Relaxed structures from a DFT study of the fcc Ir(111) / 7 atomic planes of hcp Ti(0001) / fcc Ir(111) junction

They can include metastable forms and reference structures, such as a clean host or a free molecule. Learned potentials proposed many of the starting structures, and made any amorphous part.

The stack (Ir157Ti91), relaxed in r2SCAN under constraints:
248
Lattice="10.7785 0 0 -5.3892 9.3345 0 0 0 49" pbc="T T F"
Ir 0 1.556 6.5
Ir 2.695 1.556 6.5
Ir 5.389 1.556 6.5
Ir 8.084 1.556 6.5
Ir -1.347 3.889 6.5
Ir 1.347 3.889 6.5
Ir 4.042 3.889 6.5
Ir 6.737 3.889 6.5
Ir -2.695 6.223 6.5
Ir 0 6.223 6.5
Ir 2.695 6.223 6.5
Ir 5.389 6.223 6.5
Ir -4.042 8.557 6.5
Ir -1.347 8.557 6.5
Ir 1.347 8.557 6.5
Ir 4.042 8.557 6.5
Ir 1.347 0.778 8.73
Ir 4.042 0.778 8.73
Ir 6.737 0.778 8.73
Ir 9.431 0.778 8.73
Ir 0 3.111 8.73
Ir 2.695 3.111 8.73
Ir 5.389 3.111 8.73
Ir 8.084 3.111 8.73
Ir -1.347 5.445 8.73
Ir 1.347 5.445 8.73
Ir 4.042 5.445 8.73
Ir 6.737 5.445 8.73
Ir -2.695 7.779 8.73
Ir 0 7.779 8.73
Ir 2.695 7.779 8.73
Ir 5.389 7.779 8.73
Ir 2.69 0 10.939
Ir 5.387 0 10.932
Ir 8.08 0.005 10.924
Ir 4.036 2.329 10.924
Ir 6.734 2.336 10.938
Ir -2.691 4.67 10.949
Ir 5.388 4.66 10.914
Ir -4.037 7.005 10.914
Ir -1.344 7 10.924
Ir 1.348 6.999 10.938
Ir 4.033 7.005 10.914
Ir 10.773 0.004 10.951
Ir 1.341 2.329 10.955
Ir 9.426 2.339 10.955
Ir 0.005 4.667 10.956
Ir 2.693 4.661 10.95
Ir 4.041 3.866 13.109
Ir 6.727 3.882 13.141
Ir -2.676 6.237 13.109
Ir 2.688 6.235 13.142
Ir 5.387 6.224 13.089
Ir -4.032 8.556 13.143
Ir 4.018 8.568 13.11
Ir -0.008 1.544 13.212
Ir 2.692 1.54 13.207
Ir 5.374 1.549 13.159
Ir 8.067 1.566 13.207
Ir -1.358 3.903 13.214
Ir 1.36 3.89 13.212
Ir 0.013 6.231 13.206
Ir -1.336 8.55 13.158
Ir 1.345 8.573 13.157
Ir 5.231 4.714 15.341
Ir 6.776 6.839 15.343
Ir 4.163 7.111 15.343
Ir 3.984 0.649 15.435
Ir 6.652 0.89 15.435
Ir 0.138 7.796 15.435
Ir 1.301 0.692 15.471
Ir 9.33 0.654 15.48
Ir -0.002 3.112 15.486
Ir 2.856 3.089 15.482
Ir 8.023 3.197 15.471
Ir 1.447 5.453 15.471
Ir -1.405 5.595 15.478
Ti 5.038 2.68 16.763
Ti -2.145 7.685 16.769
Ti 2.499 8.301 16.763
Ti 6.92 4.972 17.081
Ti 3.538 5.523 17.082
Ti 5.709 8.178 17.076
Ti 5.39 0 17.603
Ti 2.592 1.036 17.577
Ti -0.344 1.502 17.56
Ti 7.687 1.906 17.576
Ti 1.567 3.618 17.555
Ti -1.222 4.216 17.557
Ti 0.502 6.394 17.577
Ti 6.248 3.392 19.559
Ti 2.51 6.902 19.558
Ti -3.361 8.383 19.56
Ti 3.374 4.04 19.688
Ti -2.485 5.569 19.686
Ti 5.394 6.226 19.655
Ti 4.511 9.061 19.685
Ti 7.068 0.325 19.761
Ti 4.279 1.291 19.761
Ti 1.233 1.925 19.823
Ti 9.135 2.647 19.822
Ti 0.42 4.771 19.821
Ti -0.554 7.727 19.761
Ti 4.582 2.922 21.94
Ti 6.637 5.008 21.908
Ti 3.72 5.759 21.908
Ti -2.114 7.171 21.936
Ti 5.83 7.909 21.906
Ti 2.942 8.579 21.936
Ti 2.533 0.675 21.967
Ti -0.429 1.395 22.012
Ti 7.408 2.148 21.968
Ti 1.71 3.598 22.02
Ti -1.264 4.35 22.02
Ti 0.857 6.521 21.966
Ti 5.394 0.002 22.059
Ti 1.26 1.904 24.244
Ti 9.117 2.635 24.245
Ti 0.426 4.811 24.248
Ti 5.389 6.225 24.248
Ti -3.301 8.387 24.242
Ti 7.076 0.474 24.257
Ti 4.154 1.225 24.266
Ti 6.232 3.354 24.253
Ti 3.349 4.088 24.276
Ti -2.511 5.527 24.273
Ti 2.479 6.939 24.25
Ti -0.426 7.644 24.265
Ti 4.569 9.073 24.262
Ti 2.505 0.729 26.53
Ti -0.403 1.44 26.516
Ti 7.477 2.154 26.526
Ti 4.58 2.869 26.54
Ti 1.663 3.593 26.518
Ti -1.243 4.313 26.522
Ti 6.63 5.036 26.53
Ti 3.737 5.756 26.53
Ti 0.823 6.462 26.548
Ti -2.054 7.198 26.544
Ti 5.825 7.894 26.512
Ti 2.912 8.609 26.527
Ti 0.021 9.324 26.545
Ti 7.112 0.514 28.817
Ti 4.198 1.17 28.843
Ti 1.276 1.896 28.8
Ti 9.147 2.664 28.8
Ti 3.325 4.03 28.849
Ti 0.426 4.727 28.813
Ti -2.469 5.548 28.839
Ti 2.457 6.923 28.843
Ti -3.359 8.41 28.812
Ti 4.546 9.092 28.798
Ti 6.273 3.372 28.854
Ti 5.368 6.25 28.856
Ti -0.4 7.666 28.88
Ti 5.634 0.041 31.114
Ti 2.633 0.825 31.107
Ti -0.397 1.437 31.071
Ti 7.571 2.21 31.133
Ti 4.701 2.896 31.107
Ti 1.677 3.493 31.131
Ti -1.38 4.377 31.114
Ti 6.574 5.122 31.107
Ti 3.703 5.63 31.106
Ti 0.755 6.254 31.113
Ti -2.207 7.357 31.107
Ti 5.732 7.946 31.133
Ti 2.943 8.445 31.112
Ir 0.955 2.189 33.248
Ir 3.596 2.211 33.248
Ir 9.086 2.212 33.247
Ir 5.012 4.547 33.222
Ir 7.74 4.484 33.246
Ir 2.333 4.628 33.249
Ir 3.708 6.94 33.247
Ir 5.003 9.243 33.247
Ir 6.28 2.184 33.255
Ir -0.298 4.538 33.283
Ir 6.428 6.827 33.251
Ir -3.109 9.151 33.279
Ir 2.288 9.286 33.284
Ir -1.658 6.826 33.364
Ir 0.994 6.957 33.375
Ir -0.446 9.19 33.385
Ir 0.967 0.642 35.552
Ir 3.634 0.663 35.582
Ir 6.33 0.668 35.58
Ir 9.05 0.671 35.552
Ir -0.357 2.991 35.552
Ir 2.324 3.007 35.557
Ir 5 2.999 35.562
Ir 7.694 2.984 35.557
Ir -1.71 5.291 35.578
Ir 1.002 5.347 35.577
Ir 3.685 5.333 35.561
Ir 6.365 5.306 35.56
Ir -3.06 7.621 35.577
Ir 5.032 7.646 35.557
Ir -0.371 7.655 35.611
Ir 2.348 7.683 35.581
Ir -0.371 1.434 37.787
Ir 2.312 1.439 37.791
Ir 5.004 1.44 37.794
Ir 7.709 1.434 37.793
Ir -1.716 3.757 37.79
Ir 0.977 3.773 37.792
Ir 3.667 3.773 37.79
Ir 6.364 3.764 37.79
Ir -3.062 6.088 37.793
Ir -0.367 6.098 37.8
Ir 2.335 6.112 37.794
Ir 5.024 6.103 37.79
Ir -4.409 8.433 37.791
Ir -1.723 8.434 37.799
Ir 0.979 8.442 37.8
Ir 3.681 8.443 37.791
Ir 0.978 2.212 39.998
Ir 3.672 2.212 39.998
Ir 6.367 2.212 39.998
Ir 9.062 2.212 39.998
Ir -0.369 4.546 39.998
Ir 2.325 4.546 39.998
Ir 5.02 4.546 39.998
Ir 7.714 4.546 39.998
Ir -1.717 6.88 39.998
Ir 0.978 6.88 39.998
Ir 3.672 6.88 39.998
Ir 6.367 6.88 39.998
Ir -3.064 9.213 39.998
Ir -0.369 9.213 39.998
Ir 2.325 9.213 39.998
Ir 5.02 9.213 39.998
Ir 0.978 0.657 42.228
Ir 3.673 0.657 42.228
Ir 6.367 0.657 42.228
Ir 9.062 0.657 42.228
Ir -0.369 2.99 42.228
Ir 2.325 2.99 42.228
Ir 5.02 2.99 42.228
Ir 7.714 2.99 42.228
Ir -1.717 5.324 42.228
Ir 0.978 5.324 42.228
Ir 3.672 5.324 42.228
Ir 6.367 5.324 42.228
Ir -3.064 7.658 42.228
Ir -0.369 7.658 42.228
Ir 2.325 7.658 42.228
Ir 5.02 7.658 42.228

One of the parted halves (Ir80Ti91), relaxed in r2SCAN with the first 32 atoms held:
171
Lattice="10.7785 0 0 -5.3892 9.3345 0 0 0 49" pbc="T T F"
Ir 0 1.556 6.5
Ir 2.695 1.556 6.5
Ir 5.389 1.556 6.5
Ir 8.084 1.556 6.5
Ir -1.347 3.889 6.5
Ir 1.347 3.889 6.5
Ir 4.042 3.889 6.5
Ir 6.737 3.889 6.5
Ir -2.695 6.223 6.5
Ir 0 6.223 6.5
Ir 2.695 6.223 6.5
Ir 5.389 6.223 6.5
Ir -4.042 8.557 6.5
Ir -1.347 8.557 6.5
Ir 1.347 8.557 6.5
Ir 4.042 8.557 6.5
Ir 1.347 0.778 8.73
Ir 4.042 0.778 8.73
Ir 6.737 0.778 8.73
Ir 9.431 0.778 8.73
Ir 0 3.111 8.73
Ir 2.695 3.111 8.73
Ir 5.389 3.111 8.73
Ir 8.084 3.111 8.73
Ir -1.347 5.445 8.73
Ir 1.347 5.445 8.73
Ir 4.042 5.445 8.73
Ir 6.737 5.445 8.73
Ir -2.695 7.779 8.73
Ir 0 7.779 8.73
Ir 2.695 7.779 8.73
Ir 5.389 7.779 8.73
Ir 2.705 0.011 10.934
Ir 5.394 0.001 10.938
Ir 1.348 2.34 10.929
Ir 4.05 2.341 10.938
Ir 6.739 2.331 10.937
Ir 9.425 2.333 10.929
Ir -0.015 4.672 10.935
Ir 2.69 4.666 10.936
Ir 5.388 4.667 10.941
Ir 8.071 4.672 10.938
Ir -4.042 7.006 10.936
Ir -1.352 7.006 10.938
Ir 1.345 6.996 10.938
Ir 4.043 6.99 10.938
Ir -5.386 9.331 10.929
Ir 2.697 9.321 10.935
Ir -0.002 1.555 13.118
Ir 2.717 1.582 13.149
Ir -1.384 3.897 13.149
Ir 4.05 8.523 13.15
Ir 5.402 1.545 13.172
Ir 8.089 1.52 13.151
Ir 1.311 3.901 13.15
Ir 4.031 3.904 13.177
Ir 6.727 3.876 13.177
Ir -2.694 6.241 13.172
Ir -0.018 6.232 13.168
Ir 2.676 6.217 13.172
Ir 5.404 6.224 13.177
Ir 1.346 8.539 13.168
Ir -4.017 8.581 13.151
Ir -1.334 8.566 13.168
Ir 9.489 0.725 15.359
Ir 1.363 0.856 15.354
Ir 8.038 3.049 15.449
Ir -0.077 3.089 15.354
Ir 2.66 3.183 15.447
Ir 5.463 7.772 15.447
Ir 6.799 0.725 15.478
Ir 4.078 0.839 15.483
Ir 5.375 3.141 15.484
Ir -1.421 5.448 15.482
Ir 1.265 5.417 15.477
Ir 4.07 5.443 15.482
Ir 6.716 5.422 15.482
Ir 2.725 7.717 15.482
Ir -0.003 7.78 15.507
Ir -2.683 7.863 15.479
Ti 1.154 0.148 17.619
Ti 8.969 1.259 17.622
Ti 6.123 1.846 17.599
Ti 3.334 2.347 17.619
Ti 0.635 3.27 17.62
Ti 8.417 4.057 17.62
Ti 2.568 5.443 17.598
Ti -0.298 6.127 17.623
Ti -3.32 6.722 17.599
Ti 4.396 7.609 17.619
Ti 1.574 8.357 17.624
Ti -1.294 8.862 17.624
Ti 5.381 4.671 17.662
Ti 5.762 0.149 19.878
Ti 2.852 0.824 19.89
Ti -0.006 1.56 19.853
Ti 7.814 2.309 19.921
Ti 4.936 2.988 19.933
Ti 2.12 3.748 19.92
Ti -0.798 4.405 19.89
Ti 7.062 5.127 19.933
Ti 4.147 5.9 19.932
Ti 1.276 6.605 19.877
Ti -1.669 7.261 19.878
Ti -4.566 7.959 19.919
Ti 3.313 8.786 19.891
Ti 1.219 0.363 22.193
Ti 9.118 1.098 22.194
Ti 6.213 1.805 22.216
Ti 3.31 2.508 22.212
Ti 0.417 3.224 22.193
Ti 8.292 3.962 22.212
Ti 5.381 4.673 22.216
Ti 2.481 5.388 22.216
Ti -0.415 6.105 22.197
Ti -3.329 6.828 22.216
Ti 4.541 7.55 22.212
Ti 1.649 8.273 22.197
Ti -1.26 8.977 22.197
Ti 5.785 0.126 24.481
Ti 2.886 0.838 24.484
Ti -0.012 1.565 24.485
Ti 7.871 2.279 24.496
Ti 4.96 3.004 24.497
Ti 2.055 3.715 24.495
Ti -0.831 4.437 24.484
Ti 7.035 5.15 24.496
Ti 4.139 5.875 24.496
Ti 1.233 6.599 24.481
Ti -1.664 7.304 24.481
Ti -4.572 8.034 24.496
Ti 3.301 8.754 24.484
Ti 1.235 0.371 26.756
Ti 9.112 1.084 26.756
Ti 6.209 1.803 26.753
Ti 3.306 2.519 26.754
Ti 0.401 3.24 26.756
Ti 8.284 3.96 26.754
Ti 5.379 4.677 26.761
Ti 2.476 5.394 26.753
Ti -0.424 6.113 26.752
Ti -3.326 6.832 26.753
Ti 4.547 7.551 26.754
Ti 1.648 8.268 26.752
Ti -1.254 8.984 26.752
Ti 5.795 0.13 29.111
Ti 2.894 0.849 29.114
Ti -0.01 1.566 29.113
Ti 7.866 2.286 29.112
Ti 4.966 3 29.114
Ti 2.066 3.721 29.113
Ti -0.839 4.44 29.113
Ti 7.041 5.159 29.115
Ti 4.134 5.876 29.114
Ti 1.233 6.591 29.11
Ti -1.668 7.313 29.111
Ti -4.571 8.027 29.113
Ti 3.306 8.746 29.114
Ti 1.233 0.37 31.243
Ti 9.11 1.09 31.242
Ti 6.209 1.806 31.243
Ti 3.307 2.526 31.245
Ti 0.405 3.243 31.242
Ti 8.281 3.96 31.245
Ti 5.379 4.68 31.242
Ti 2.476 5.398 31.244
Ti -0.425 6.117 31.242
Ti -3.326 6.835 31.244
Ti 4.551 7.551 31.245
Ti 1.646 8.267 31.242
Ti -1.252 8.988 31.243

One of the parted halves (Ir80Ti91, net moment 14.6 μB), relaxed in r2SCAN with the first 32 atoms held:
171
Lattice="10.7785 0 0 -5.3892 9.3345 0 0 0 49" pbc="T T F"
Ir 0 1.556 6.5
Ir 2.695 1.556 6.5
Ir 5.389 1.556 6.5
Ir 8.084 1.556 6.5
Ir -1.347 3.889 6.5
Ir 1.347 3.889 6.5
Ir 4.042 3.889 6.5
Ir 6.737 3.889 6.5
Ir -2.695 6.223 6.5
Ir 0 6.223 6.5
Ir 2.695 6.223 6.5
Ir 5.389 6.223 6.5
Ir -4.042 8.557 6.5
Ir -1.347 8.557 6.5
Ir 1.347 8.557 6.5
Ir 4.042 8.557 6.5
Ir 1.347 0.778 8.73
Ir 4.042 0.778 8.73
Ir 6.737 0.778 8.73
Ir 9.431 0.778 8.73
Ir 0 3.111 8.73
Ir 2.695 3.111 8.73
Ir 5.389 3.111 8.73
Ir 8.084 3.111 8.73
Ir -1.347 5.445 8.73
Ir 1.347 5.445 8.73
Ir 4.042 5.445 8.73
Ir 6.737 5.445 8.73
Ir -2.695 7.779 8.73
Ir 0 7.779 8.73
Ir 2.695 7.779 8.73
Ir 5.389 7.779 8.73
Ir 2.704 0.01 10.935
Ir 5.394 0 10.938
Ir 1.349 2.339 10.928
Ir 4.05 2.34 10.939
Ir 6.739 2.33 10.936
Ir 9.425 2.333 10.929
Ir -0.014 4.671 10.935
Ir 2.69 4.666 10.936
Ir 5.388 4.666 10.941
Ir 8.071 4.671 10.937
Ir -4.043 7.005 10.937
Ir -1.352 7.005 10.938
Ir 1.346 6.995 10.938
Ir 4.043 6.989 10.937
Ir -5.385 9.331 10.929
Ir 2.697 9.32 10.934
Ir 8.089 1.519 13.148
Ir 0 1.555 13.117
Ir -1.385 3.896 13.147
Ir 4.051 8.522 13.148
Ir 5.402 1.541 13.172
Ir 2.717 1.579 13.151
Ir 1.312 3.899 13.151
Ir 4.032 3.901 13.177
Ir 6.726 3.873 13.176
Ir -2.695 6.239 13.171
Ir -0.019 6.23 13.168
Ir 2.677 6.215 13.172
Ir 5.404 6.223 13.177
Ir 1.346 8.536 13.167
Ir -4.017 8.58 13.152
Ir -1.335 8.563 13.168
Ir 9.489 0.727 15.348
Ir -0.077 3.091 15.35
Ir 1.362 0.858 15.366
Ir 8.037 3.043 15.443
Ir 2.662 3.18 15.446
Ir 6.801 0.718 15.476
Ir 4.081 0.831 15.484
Ir 5.375 3.135 15.483
Ir -1.422 5.445 15.482
Ir 1.268 5.414 15.477
Ir 4.071 5.439 15.484
Ir 6.715 5.417 15.478
Ir 2.731 7.716 15.483
Ir -0.003 7.773 15.507
Ir 5.46 7.772 15.451
Ir -2.684 7.859 15.479
Ti 1.159 0.108 17.62
Ti 8.961 1.215 17.617
Ti 6.12 1.816 17.598
Ti 3.33 2.312 17.613
Ti 0.636 3.216 17.618
Ti 8.426 4.024 17.618
Ti 2.569 5.4 17.602
Ti -0.291 6.09 17.624
Ti -3.31 6.69 17.593
Ti 4.402 7.562 17.626
Ti 1.573 8.32 17.622
Ti -1.291 8.832 17.623
Ti 5.385 4.638 17.66
Ti -0.008 1.516 19.849
Ti 5.766 0.108 19.876
Ti 2.854 0.785 19.888
Ti 7.817 2.27 19.915
Ti 4.937 2.949 19.931
Ti 2.12 3.704 19.918
Ti -0.794 4.365 19.888
Ti 7.065 5.088 19.928
Ti 4.151 5.855 19.933
Ti 1.281 6.567 19.88
Ti -1.665 7.22 19.873
Ti -4.559 7.917 19.918
Ti 3.316 8.744 19.89
Ti 1.224 0.32 22.191
Ti 9.121 1.054 22.188
Ti 6.217 1.762 22.211
Ti 3.315 2.466 22.209
Ti 0.423 3.181 22.19
Ti 8.298 3.918 22.208
Ti 5.388 4.629 22.214
Ti 2.485 5.341 22.213
Ti -0.411 6.063 22.192
Ti -3.323 6.784 22.212
Ti 4.547 7.508 22.21
Ti 1.657 8.228 22.195
Ti -1.256 8.932 22.193
Ti 5.79 0.083 24.475
Ti 2.892 0.794 24.479
Ti -0.008 1.521 24.482
Ti 7.877 2.233 24.492
Ti 4.967 2.958 24.493
Ti 2.063 3.67 24.492
Ti -0.824 4.393 24.479
Ti 7.041 5.106 24.492
Ti 4.143 5.831 24.492
Ti 1.239 6.552 24.478
Ti -1.658 7.259 24.478
Ti -4.564 7.988 24.49
Ti 3.309 8.711 24.482
Ti 6.215 1.756 26.749
Ti 3.311 2.472 26.749
Ti 8.29 3.912 26.748
Ti 2.483 5.349 26.749
Ti -0.419 6.064 26.748
Ti -3.322 6.786 26.75
Ti 4.554 7.503 26.75
Ti 1.651 8.22 26.745
Ti -1.249 8.938 26.746
Ti 1.24 0.324 26.75
Ti 9.118 1.038 26.753
Ti 0.407 3.194 26.75
Ti 5.384 4.629 26.756
Ti 5.801 0.078 29.112
Ti 2.899 0.8 29.116
Ti 0.001 1.52 29.115
Ti 7.864 2.243 29.117
Ti 4.965 2.95 29.117
Ti 2.069 3.674 29.115
Ti -0.84 4.386 29.115
Ti 7.047 5.108 29.115
Ti 4.143 5.827 29.117
Ti 1.239 6.543 29.113
Ti -1.666 7.27 29.113
Ti -4.574 7.984 29.116
Ti 3.306 8.691 29.114
Ti 1.239 0.32 31.286
Ti 9.116 1.038 31.276
Ti 6.21 1.751 31.286
Ti 3.307 2.477 31.287
Ti 0.41 3.195 31.285
Ti 8.285 3.91 31.29
Ti 5.387 4.626 31.285
Ti 2.483 5.348 31.285
Ti -0.423 6.065 31.279
Ti -3.325 6.785 31.282
Ti 4.552 7.5 31.289
Ti 1.65 8.218 31.286
Ti -1.247 8.939 31.286

One of the parted halves (Ir80), relaxed in r2SCAN with the first 32 atoms held:
80
Lattice="10.7785 0 0 -5.3892 9.3345 0 0 0 49" pbc="T T F"
Ir -0.048 1.142 40.246
Ir 2.647 1.142 40.246
Ir 5.341 1.142 40.246
Ir 8.036 1.142 40.246
Ir -1.395 3.476 40.246
Ir 1.299 3.476 40.246
Ir 3.994 3.476 40.246
Ir 6.689 3.476 40.246
Ir -2.742 5.809 40.246
Ir -0.048 5.809 40.246
Ir 2.647 5.809 40.246
Ir 5.341 5.809 40.246
Ir -4.09 8.143 40.246
Ir -1.395 8.143 40.246
Ir 1.299 8.143 40.246
Ir 3.994 8.143 40.246
Ir 1.3 1.92 42.476
Ir 3.994 1.92 42.476
Ir 6.689 1.92 42.476
Ir 9.383 1.92 42.476
Ir -0.048 4.253 42.476
Ir 2.647 4.253 42.476
Ir 5.341 4.253 42.476
Ir 8.036 4.253 42.476
Ir -1.395 6.587 42.476
Ir 1.299 6.587 42.476
Ir 3.994 6.587 42.476
Ir 6.689 6.587 42.476
Ir -2.742 8.921 42.476
Ir -0.048 8.921 42.476
Ir 2.647 8.921 42.476
Ir 5.341 8.921 42.476
Ir -0.045 1.142 33.616
Ir 2.649 1.142 33.615
Ir 5.344 1.142 33.615
Ir 8.038 1.141 33.615
Ir -1.393 3.475 33.615
Ir 1.302 3.475 33.616
Ir 3.996 3.475 33.616
Ir 6.691 3.475 33.614
Ir -2.74 5.809 33.614
Ir -0.045 5.808 33.615
Ir 2.649 5.809 33.616
Ir 5.343 5.809 33.615
Ir -4.088 8.142 33.615
Ir -1.393 8.143 33.615
Ir 1.302 8.142 33.615
Ir 3.996 8.143 33.616
Ir 1.297 1.919 35.802
Ir 3.992 1.92 35.801
Ir 6.686 1.92 35.801
Ir 9.381 1.92 35.801
Ir -0.05 4.253 35.801
Ir 2.644 4.253 35.802
Ir 5.339 4.254 35.801
Ir 8.033 4.253 35.8
Ir -1.398 6.587 35.8
Ir 1.297 6.587 35.801
Ir 3.992 6.587 35.801
Ir 6.686 6.587 35.801
Ir -2.745 8.921 35.801
Ir -0.05 8.921 35.801
Ir 2.644 8.921 35.801
Ir 5.339 8.921 35.801
Ir 1.298 0.364 38.028
Ir 3.993 0.364 38.028
Ir 6.688 0.364 38.028
Ir 9.382 0.364 38.028
Ir -0.049 2.698 38.028
Ir 2.646 2.698 38.028
Ir 5.34 2.698 38.028
Ir 8.035 2.698 38.027
Ir -1.396 5.032 38.027
Ir 1.298 5.031 38.028
Ir 3.993 5.031 38.028
Ir 6.688 5.032 38.028
Ir -2.744 7.365 38.027
Ir -0.049 7.365 38.028
Ir 2.645 7.365 38.027
Ir 5.34 7.365 38.028
